Relaxed structures: Fd-3m C(100) on I-42m Ag2ZnSnS4(001)

5 cells of C(100) on 1 of Ag2ZnSnS4(001), with [01-3] along [100]; the film is strained by −3.1% and −3.1% in the plane and +0.7% along its normal. The learned potential PET-MAD placed the film on the substrate, for up to three pairs of terminations. DFT then relaxed up to 6 Å on each side of the interface, with the rest of the substrate held and the rest of the film rigid, and the same atoms of each slab alone.

The interface (Ag8C80H10S16Sn4Zn4), relaxed in r2SCAN+rVV10:
122
Lattice="5.4507 0 0 0 5.4507 0 0 0 53.76" pbc="T T F"
Ag 2.716 0.005 7.372
S 1.13 1.625 7.784
S 4.308 3.839 7.779
Sn 5.448 0.004 9.229
Zn 2.724 2.728 9.171
S 4.025 1.396 10.619
S 1.421 4.066 10.618
Ag 2.725 0 12.26
Ag 0 2.725 12.26
S 1.328 1.328 13.899
S 4.122 4.122 13.899
Zn 0 0 15.298
Sn 2.725 2.725 15.298
S 4.122 1.328 16.697
S 1.328 4.122 16.697
Ag 2.725 0 18.336
Ag 0 2.725 18.336
S 1.397 1.397 19.975
S 4.054 4.054 19.975
Sn 0 0 21.374
Zn 2.725 2.725 21.374
S 4.054 1.397 22.773
S 1.397 4.054 22.773
Ag 2.725 0 24.412
Ag 0 2.725 24.412
S 1.32 1.327 26.046
S 4.125 4.131 26.05
Sn 2.706 2.743 27.437
Zn 0.006 0.004 27.468
S 4.012 1.248 28.84
S 1.364 4.163 28.868
Ag 5.281 2.684 30.314
C 4.042 0.029 32.048
C 0.433 3.811 31.969
C 1.831 1.126 32.138
C 4.688 1.353 32.06
C 2.449 2.368 32.135
C 2.76 0.183 32.805
C 0.514 1.213 32.847
C 3.753 2.23 32.843
C 1.57 3.391 32.756
C 4.922 4.523 32.785
C 4.31 3.388 33.677
C 2.179 4.489 33.655
C 0.042 0.101 33.767
C 0.988 2.321 33.781
C 3.254 1.208 33.852
C 5.392 2.871 34.641
C 3.244 3.942 34.59
C 1.099 5.017 34.629
C 4.361 0.658 34.672
C 2.135 1.765 34.669
C 1.611 0.663 35.546
C 4.88 1.762 35.549
C 2.695 2.86 35.529
C 0.523 3.944 35.534
C 3.795 5.019 35.532
C 2.701 0.125 36.433
C 0.521 1.215 36.433
C 3.791 2.305 36.433
C 1.611 3.396 36.433
C 4.881 4.486 36.433
C 5.426 0.125 37.329
C 3.246 1.215 37.329
C 1.066 2.305 37.329
C 4.336 3.396 37.329
C 2.156 4.486 37.329
C 4.336 0.67 38.225
C 2.156 1.76 38.225
C 5.426 2.85 38.225
C 3.246 3.941 38.225
C 1.066 5.031 38.225
C 1.611 0.67 39.121
C 4.881 1.76 39.121
C 2.701 2.85 39.121
C 0.521 3.941 39.121
C 3.791 5.031 39.121
C 2.701 0.125 40.017
C 0.521 1.215 40.017
C 3.791 2.305 40.017
C 1.611 3.396 40.017
C 4.881 4.486 40.017
C 5.426 0.125 40.913
C 3.246 1.215 40.913
C 1.066 2.305 40.913
C 4.336 3.396 40.913
C 2.156 4.486 40.913
C 4.337 0.671 41.805
C 2.156 1.761 41.805
C 5.427 2.851 41.805
C 3.246 3.941 41.805
C 1.066 5.031 41.805
C 1.611 0.671 42.699
C 4.882 1.761 42.699
C 2.701 2.851 42.699
C 0.521 3.941 42.699
C 3.792 5.031 42.699
C 2.702 0.127 43.589
C 0.522 1.218 43.589
C 3.792 2.308 43.589
C 1.612 3.398 43.589
C 4.883 4.488 43.589
C 5.429 0.129 44.493
C 3.249 1.219 44.493
C 1.069 2.309 44.493
C 4.339 3.399 44.493
C 2.159 4.489 44.493
C 4.273 0.542 45.335
C 2.093 1.633 45.335
C 5.363 2.723 45.335
C 3.183 3.813 45.335
C 1.003 4.903 45.335
H 1.639 0.733 45.575
H 4.91 1.823 45.575
H 2.729 2.913 45.575
H 0.549 4.003 45.575
H 3.82 5.093 45.575
H 4.426 0.854 46.374
H 2.246 1.944 46.374
H 0.066 3.034 46.374
H 3.336 4.125 46.374
H 1.156 5.215 46.374

The strained slab of Fd-3m C(100) alone (C80H10), relaxed in r2SCAN+rVV10:
90
Lattice="5.4507 0 0 0 5.4507 0 0 0 28" pbc="T T F"
C 2.617 2.781 6.743
C 3.985 0.061 6.944
C 1.362 0.218 6.954
C 4.597 1.294 6.961
C 0.752 4.436 6.953
C 3.705 2.308 7.591
C 1.645 3.437 7.606
C 2.674 0.137 7.659
C 0.451 1.161 7.655
C 4.895 4.568 7.65
C 1.019 2.314 8.491
C 4.327 3.412 8.486
C 3.136 1.252 8.599
C 2.208 4.476 8.602
C 5.401 0.136 8.689
C 5.399 2.865 9.413
C 4.283 0.693 9.497
C 2.093 1.795 9.466
C 3.255 3.94 9.466
C 1.067 5.037 9.504
C 1.584 0.69 10.378
C 4.848 1.785 10.358
C 2.675 2.867 10.363
C 0.5 3.945 10.36
C 3.765 5.041 10.377
C 2.674 0.14 11.262
C 0.494 1.23 11.262
C 3.764 2.32 11.262
C 1.584 3.41 11.262
C 4.855 4.5 11.262
C 5.4 0.14 12.158
C 3.219 1.23 12.158
C 1.039 2.32 12.158
C 4.309 3.41 12.158
C 2.129 4.5 12.158
C 4.309 0.685 13.053
C 2.129 1.775 13.053
C 5.4 2.865 13.053
C 3.219 3.955 13.053
C 1.039 5.045 13.053
C 1.584 0.685 13.949
C 4.855 1.775 13.949
C 2.674 2.865 13.949
C 0.494 3.955 13.949
C 3.764 5.045 13.949
C 2.674 0.14 14.845
C 0.494 1.23 14.845
C 3.764 2.32 14.845
C 1.584 3.41 14.845
C 4.855 4.5 14.845
C 5.4 0.14 15.741
C 3.219 1.23 15.741
C 1.039 2.32 15.741
C 4.309 3.41 15.741
C 2.129 4.5 15.741
C 4.31 0.686 16.633
C 2.13 1.776 16.633
C 5.4 2.866 16.633
C 3.22 3.956 16.633
C 1.039 5.046 16.633
C 1.585 0.685 17.528
C 4.855 1.775 17.528
C 2.675 2.865 17.528
C 0.494 3.956 17.528
C 3.765 5.046 17.528
C 2.676 0.142 18.417
C 0.495 1.232 18.417
C 3.766 2.322 18.417
C 1.585 3.413 18.417
C 4.856 4.503 18.417
C 5.402 0.144 19.322
C 3.222 1.234 19.322
C 1.042 2.324 19.322
C 4.312 3.414 19.322
C 2.132 4.504 19.322
C 4.246 0.557 20.164
C 2.066 1.647 20.164
C 5.337 2.737 20.164
C 3.156 3.828 20.164
C 0.976 4.918 20.164
H 1.613 0.748 20.403
H 4.883 1.838 20.403
H 2.703 2.928 20.403
H 0.523 4.018 20.403
H 3.793 5.108 20.403
H 4.399 0.869 21.202
H 2.219 1.959 21.202
H 0.039 3.049 21.202
H 3.309 4.139 21.202
H 1.129 5.229 21.202
